Relaxed structures: MgBrAt

Sheets with different numbers of (100) layers were taken from layered MgBrAt, stacked as in the bulk. Indices refer to the conventional cell of the ordered crystal (C2/m). Each sheet stands free in vacuum, and its atoms and in-plane lattice relaxed.

MgBrAt (C2/m), relaxed in rVV10 (our DFT code):
{"group": "C2/m", "cell": {"a": 14.637, "b": 4.143, "c": 7.028, "beta": 113.17}, "sites": [["At", "4i", 0.1128, 0, 0.8076], ["Br", "4i", 0.1431, 0.5, 0.3266], ["Mg", "4i", 0.2493, 0.5, 0.7394]]}

MgBrAt (C2/m), relaxed in r2SCAN+D4+SOC (our DFT code):
{"group": "C2/m", "cell": {"a": 14.859, "b": 4.11, "c": 6.995, "beta": 112.11}, "sites": [["At", "4i", 0.1171, 0, 0.8129], ["Br", "4i", 0.1468, 0.5, 0.3325], ["Mg", "4i", 0.2499, 0.5, 0.7391]]}

MgBrAt (C2/m), relaxed in LDA (CP2K):
{"group": "C2/m", "cell": {"a": 14.211, "b": 4.088, "c": 6.938, "beta": 112.93}, "sites": [["At", "4i", 0.1106, 0, 0.8084], ["Br", "4i", 0.1417, 0.5, 0.3268], ["Mg", "4i", 0.2477, 0.5, 0.7442]]}

A sheet of MgBrAt (C2/m), 1 layer, relaxed in HSE06+D3 (VASP):
6
Lattice="6.9719 0 0 0 4.0848 0 0 0 16.6891" pbc="T T F"
At 4.976 0 6.541
Br 1.475 2.042 6.919
Mg 0.391 0 8.341
Mg 3.729 2.042 8.348
Br 2.645 0 9.77
At 6.117 2.042 10.148

A sheet of MgBrAt (C2/m), 1 layer, relaxed in rVV10 (our DFT code):
6
Lattice="7.0356 0 0 0 4.131 0 0 0 16.6891" pbc="T T F"
At 5.022 0 6.509
Br 1.488 2.066 6.889
Mg 0.4 0 8.337
Mg 3.758 2.066 8.352
Br 2.67 0 9.8
At 6.172 2.066 10.18

A sheet of MgBrAt (C2/m), 1 layer, relaxed in r2SCAN+D3(BJ) (our DFT code):
6
Lattice="6.977 0 0 0 4.093 0 0 0 16.6891" pbc="T T F"
At 4.98 0 6.529
Br 1.474 2.047 6.916
Mg 0.393 0 8.341
Mg 3.731 2.047 8.349
Br 2.649 0 9.773
At 6.12 2.047 10.16

A sheet of MgBrAt (C2/m), 1 layer, relaxed in r2SCAN+D4+SOC (our DFT code):
6
Lattice="7.0127 0 0 0 4.1037 0 0 0 16.6891" pbc="T T F"
At 5.009 0 6.521
Br 1.484 2.052 6.916
Mg 0.401 0 8.337
Mg 3.744 2.052 8.352
Br 2.66 0 9.773
At 6.148 2.052 10.168

A sheet of MgBrAt (C2/m), 1 layer, relaxed in LDA (CP2K):
6
Lattice="6.9408 0 0 0 4.0736 0 0 0 16.6891" pbc="T T F"
At 4.968 0 6.524
Br 1.452 2.037 6.92
Mg 3.745 2.037 8.309
Mg 0.357 0 8.38
Br 2.65 0 9.77
At 6.075 2.037 10.165

A sheet of MgBrAt (C2/m), 2 layers, relaxed in HSE06+D3 (VASP):
12
Lattice="6.9686 0 0 0 4.0857 0 0 0 23.4151" pbc="T T F"
At 4.976 0 6.401
Br 1.468 2.043 6.788
Mg 0.386 0 8.213
Mg 3.727 2.043 8.208
Br 2.648 0 9.63
At 6.103 2.043 10.015
At 2.133 2.043 13.4
Br 5.589 0 13.785
Mg 0.882 0 15.202
Mg 4.51 2.043 15.207
Br 6.769 2.043 16.627
At 3.261 0 17.014

A sheet of MgBrAt (C2/m), 2 layers, relaxed in rVV10 (our DFT code):
12
Lattice="7.029 0 0 0 4.1382 0 0 0 23.4151" pbc="T T F"
At 5.021 0 6.494
Br 1.485 2.069 6.884
Mg 0.397 0 8.333
Mg 3.76 2.069 8.332
Br 2.679 0 9.781
At 6.161 2.069 10.174
At 2.148 2.069 13.241
Br 5.629 0 13.635
Mg 0.882 0 15.082
Mg 4.549 2.069 15.083
Br 6.824 2.069 16.531
At 3.287 0 16.921

A sheet of MgBrAt (C2/m), 2 layers, relaxed in r2SCAN+D3(BJ) (our DFT code):
12
Lattice="6.9671 0 0 0 4.0936 0 0 0 23.4151" pbc="T T F"
At 4.971 0 6.479
Br 1.465 2.047 6.873
Mg 0.385 0 8.299
Mg 3.724 2.047 8.296
Br 2.647 0 9.722
At 6.102 2.047 10.114
At 2.133 2.047 13.301
Br 5.588 0 13.693
Mg 0.883 0 15.116
Mg 4.511 2.047 15.119
Br 6.77 2.047 16.542
At 3.264 0 16.936

A sheet of MgBrAt (C2/m), 2 layers, relaxed in r2SCAN+D4+SOC (our DFT code):
12
Lattice="7.0048 0 0 0 4.1063 0 0 0 23.4151" pbc="T T F"
At 4.998 0 6.434
Br 1.475 2.053 6.835
Mg 0.392 0 8.257
Mg 3.736 2.053 8.264
Br 2.656 0 9.686
At 6.133 2.053 10.087
At 2.147 2.053 13.328
Br 5.624 0 13.73
Mg 0.883 0 15.159
Mg 4.544 2.053 15.151
Br 6.805 2.053 16.58
At 3.281 0 16.981
